Relaxed crystal structures

Ba2Ti6O13 (C2/m), relaxed in r2SCAN+U:
{"group": "C2/m", "cell": {"a": 15.175, "b": 3.954, "c": 9.088, "beta": 98.41}, "sites": [["Ba", "4i", 0.4492, 0, 0.2246], ["Ti", "4i", 0.1207, 0, 0.0991], ["Ti", "4i", 0.1689, 0, 0.4435], ["Ti", "4i", 0.2471, 0, 0.7787], ["O", "2a", 0, 0, 0], ["O", "4i", 0.0709, 0, 0.301], ["O", "4i", 0.13, 0, 0.6201], ["O", "4i", 0.1696, 0, 0.9201], ["O", "4i", 0.2358, 0, 0.2461], ["O", "4i", 0.2996, 0, 0.57], ["O", "4i", 0.3754, 0, 0.8896]]}

FeAlTiO5 (Cmc21), relaxed in r2SCAN+U:
{"group": "Cmc2_1", "cell": {"a": 3.669, "b": 9.601, "c": 9.834}, "sites": [["Fe", "4a", 0, 0.1914, 0.25], ["Al", "4a", 0, 0.1413, 0.9319], ["Ti", "4a", 0, 0.13, 0.5545], ["O", "4a", 0, 0.053, 0.1059], ["O", "4a", 0, 0.0423, 0.3801], ["O", "4a", 0, 0.227, 0.7499], ["O", "4a", 0, 0.3115, 0.4295], ["O", "4a", 0, 0.3127, 0.0594]]}

Fe13Ti7O30 (P1), relaxed in r2SCAN+U:
{"group": "P1", "cell": {"a": 5.089, "b": 5.484, "c": 21.198, "alpha": 93.97, "beta": 90.04, "gamma": 117.63}, "sites": [["Fe", "1a", 0, 0, 0], ["Fe", "1a", -0.0088, 0.9932, 0.1416], ["Fe", "1a", 0.0829, 0.1921, 0.4433], ["Fe", "1a", 0.0914, 0.1955, 0.3012], ["Fe", "1a", 0.2009, 0.4022, 0.7423], ["Fe", "1a", 0.2886, 0.5914, 0.0452], ["Fe", "1a", 0.3927, 0.7841, 0.3449], ["Fe", "1a", 0.5018, -0.0102, 0.6453], ["Fe", "1a", 0.5844, 0.1955, 0.9434], ["Fe", "1a", 0.7029, 0.3918, 0.2438], ["Fe", "1a", 0.7961, 0.591, 0.5459], ["Fe", "1a", 0.8987, 0.7979, 0.8411], ["Fe", "1a", 0.8966, 0.8076, 0.6983], ["Ti", "1a", 0.1991, 0.4039, 0.5994], ["Ti", "1a", 0.2994, 0.6113, 0.906], ["Ti", "1a", 0.4031, 0.8093, 0.2065], ["Ti", "1a", 0.5027, 0.0007, 0.5011], ["Ti", "1a", 0.6065, 0.2109, 0.8026], ["Ti", "1a", 0.6957, 0.4068, 0.102], ["Ti", "1a", 0.7944, 0.6049, 0.4015], ["O", "1a", -0.0063, 0.6519, 0.1794], ["O", "1a", 0.0228, 0.7517, 0.0613], ["O", "1a", 0.0325, 0.3605, 0.9577], ["O", "1a", 0.0513, 0.5001, 0.8237], ["O", "1a", 0.1472, 0.8908, 0.916], ["O", "1a", 0.16, 0.6397, 0.6837], ["O", "1a", 0.1933, 0.0484, 0.7837], ["O", "1a", 0.2096, 0.1688, 0.6619], ["O", "1a", 0.2506, 0.7553, 0.5588], ["O", "1a", 0.2573, 0.8873, 0.4265], ["O", "1a", 0.3112, 0.2709, 0.5282], ["O", "1a", 0.3669, 0.013, 0.281], ["O", "1a", 0.3954, 0.4428, 0.382], ["O", "1a", 0.4201, 0.5573, 0.2576], ["O", "1a", 0.4232, 0.161, 0.1566], ["O", "1a", 0.4603, 0.3131, 0.0293], ["O", "1a", 0.541, 0.6972, 0.124], ["O", "1a", 0.5408, 0.8167, 0.9805], ["O", "1a", 0.5531, 0.4554, 0.8786], ["O", "1a", 0.6309, 0.563, 0.7602], ["O", "1a", 0.6323, 0.9647, 0.8565], ["O", "1a", 0.642, 0.6734, 0.6253], ["O", "1a", 0.7323, 0.8322, 0.4822], ["O", "1a", 0.7493, 0.1104, 0.7307], ["O", "1a", 0.7968, 0.3639, 0.462], ["O", "1a", 0.7859, 0.225, 0.5826], ["O", "1a", 0.8199, 0.9497, 0.3632], ["O", "1a", 0.8357, 0.0873, 0.2165], ["O", "1a", 0.9456, 0.2443, 0.084], ["O", "1a", 0.9446, 0.5089, 0.3302]]}

Fe13Ti7O30 (P1), relaxed in r2SCAN+U:
{"group": "P1", "cell": {"a": 5.085, "b": 5.087, "c": 23.536, "alpha": 84.17, "beta": 84.06, "gamma": 60.07}, "sites": [["Fe", "1a", 0, 0, 0], ["Fe", "1a", 0.0395, 0.0414, 0.8768], ["Fe", "1a", 0.1457, 0.1338, 0.5765], ["Fe", "1a", 0.2064, 0.1845, 0.4003], ["Fe", "1a", 0.2993, 0.3038, 0.0985], ["Fe", "1a", 0.3416, 0.3429, 0.9739], ["Fe", "1a", 0.4029, 0.392, 0.8067], ["Fe", "1a", 0.5552, 0.5322, 0.3743], ["Fe", "1a", 0.6111, 0.5921, 0.1988], ["Fe", "1a", 0.6981, 0.6981, 0.9016], ["Fe", "1a", 0.7388, 0.7544, 0.7789], ["Fe", "1a", 0.7974, 0.8058, 0.6024], ["Fe", "1a", 0.9391, 0.9415, 0.1718], ["Ti", "1a", 0.1065, 0.1085, 0.7033], ["Ti", "1a", 0.2573, 0.2262, 0.2744], ["Ti", "1a", 0.4461, 0.4501, 0.6784], ["Ti", "1a", 0.4945, 0.4951, 0.5011], ["Ti", "1a", 0.6388, 0.6434, 0.0776], ["Ti", "1a", 0.8405, 0.8324, 0.4764], ["Ti", "1a", 0.917, 0.88, 0.2988], ["O", "1a", 0.0076, 0.6289, 0.036], ["O", "1a", 0.0196, 0.3273, 0.9387], ["O", "1a", 0.0288, 0.7197, 0.8399], ["O", "1a", 0.132, 0.5271, 0.5364], ["O", "1a", 0.1427, 0.4043, 0.7394], ["O", "1a", 0.143, 0.8118, 0.6454], ["O", "1a", 0.1995, 0.802, 0.4423], ["O", "1a", 0.2137, 0.5188, 0.3342], ["O", "1a", 0.2286, 0.9243, 0.2383], ["O", "1a", 0.325, 0.7152, 0.9387], ["O", "1a", 0.3301, 0.0089, 0.0361], ["O", "1a", 0.3327, 0.6155, 0.1312], ["O", "1a", 0.4052, 0.7487, 0.7389], ["O", "1a", 0.4077, 0.0344, 0.8424], ["O", "1a", 0.4131, 0.1541, 0.6445], ["O", "1a", 0.5146, 0.7991, 0.5364], ["O", "1a", 0.538, 0.1971, 0.4406], ["O", "1a", 0.5592, 0.9005, 0.3343], ["O", "1a", 0.6174, 0.9338, 0.1315], ["O", "1a", 0.6179, 0.1971, 0.2409], ["O", "1a", 0.6293, 0.3332, 0.0357], ["O", "1a", 0.7153, 0.0195, 0.9389], ["O", "1a", 0.717, 0.4095, 0.8417], ["O", "1a", 0.7398, 0.148, 0.7384], ["O", "1a", 0.7889, 0.1317, 0.5373], ["O", "1a", 0.8101, 0.4235, 0.6427], ["O", "1a", 0.8128, 0.5312, 0.4431], ["O", "1a", 0.9246, 0.3372, 0.1327], ["O", "1a", 0.9514, 0.1748, 0.3351], ["O", "1a", 0.9624, 0.5831, 0.2401]]}

CoTi2O2(PO4)2 (P21/c), relaxed in r2SCAN+U:
{"group": "P2_1/c", "cell": {"a": 7.364, "b": 7.393, "c": 7.298, "beta": 119.11}, "sites": [["Co", "2a", 0, 0, 0], ["Ti", "4e", 0.267, 0.2231, 0.791], ["P", "4e", 0.2463, 0.6239, 0.9963], ["O", "4e", 0.0574, 0.7495, 0.4081], ["O", "4e", 0.2235, 0.0027, 0.3182], ["O", "4e", 0.2327, 0.1629, 1.0039], ["O", "4e", 0.2576, 0.5111, 0.1775], ["O", "4e", 0.4411, 0.7401, 0.0746]]}

LiCrTiO4 (Imma), relaxed in r2SCAN+U:
{"group": "Imma", "cell": {"a": 5.925, "b": 5.859, "c": 8.297}, "sites": [["Li", "4e", 0, 0.25, 0.6214], ["Cr", "4a", 0, 0, 0], ["Ti", "4c", 0.25, 0.25, 0.25], ["O", "8h", 0, 0.0265, 0.241], ["O", "8i", 0.2267, 0.25, 0.0156]]}

LiCrTiO4 (P4322), relaxed in r2SCAN+U:
{"group": "P4_322", "cell": {"a": 5.885, "c": 8.312}, "sites": [["Ti", "4a", 0, 0.26, 0], ["Cr", "4b", 0.5, 0.2519, 0], ["Li", "4c", 0.25, 0.25, 0.625], ["O", "8d", 0.9753, 0.247, 0.7638], ["O", "8d", 0.5247, 0.2468, 0.7607]]}

Sr4MnTi3O12 (Im-3m), relaxed in r2SCAN+U:
{"group": "Im-3m", "cell": {"a": 7.763}, "sites": [["Sr", "8c", 0.25, 0.25, 0.25], ["Mn", "2a", 0, 0, 0], ["Ti", "6b", 0, 0.5, 0.5], ["O", "12d", 0.25, 0, 0.5], ["O", "12e", 0.2462, 0, 0]]}

Sr4MnTi3O12 (R-3m), relaxed in r2SCAN+U:
{"group": "R-3m", "cell": {"a": 5.488, "c": 26.889}, "sites": [["Mn", "3a", 0, 0, 0], ["Ti", "3b", 0, 0, 0.5], ["Ti", "6c", 0, 0, 0.2509], ["Sr", "6c", 0, 0, 0.1238], ["Sr", "6c", 0, 0, 0.374], ["O", "18h", 0.8362, 0.1638, 0.0407], ["O", "18h", 0.8328, 0.1672, 0.5421]]}
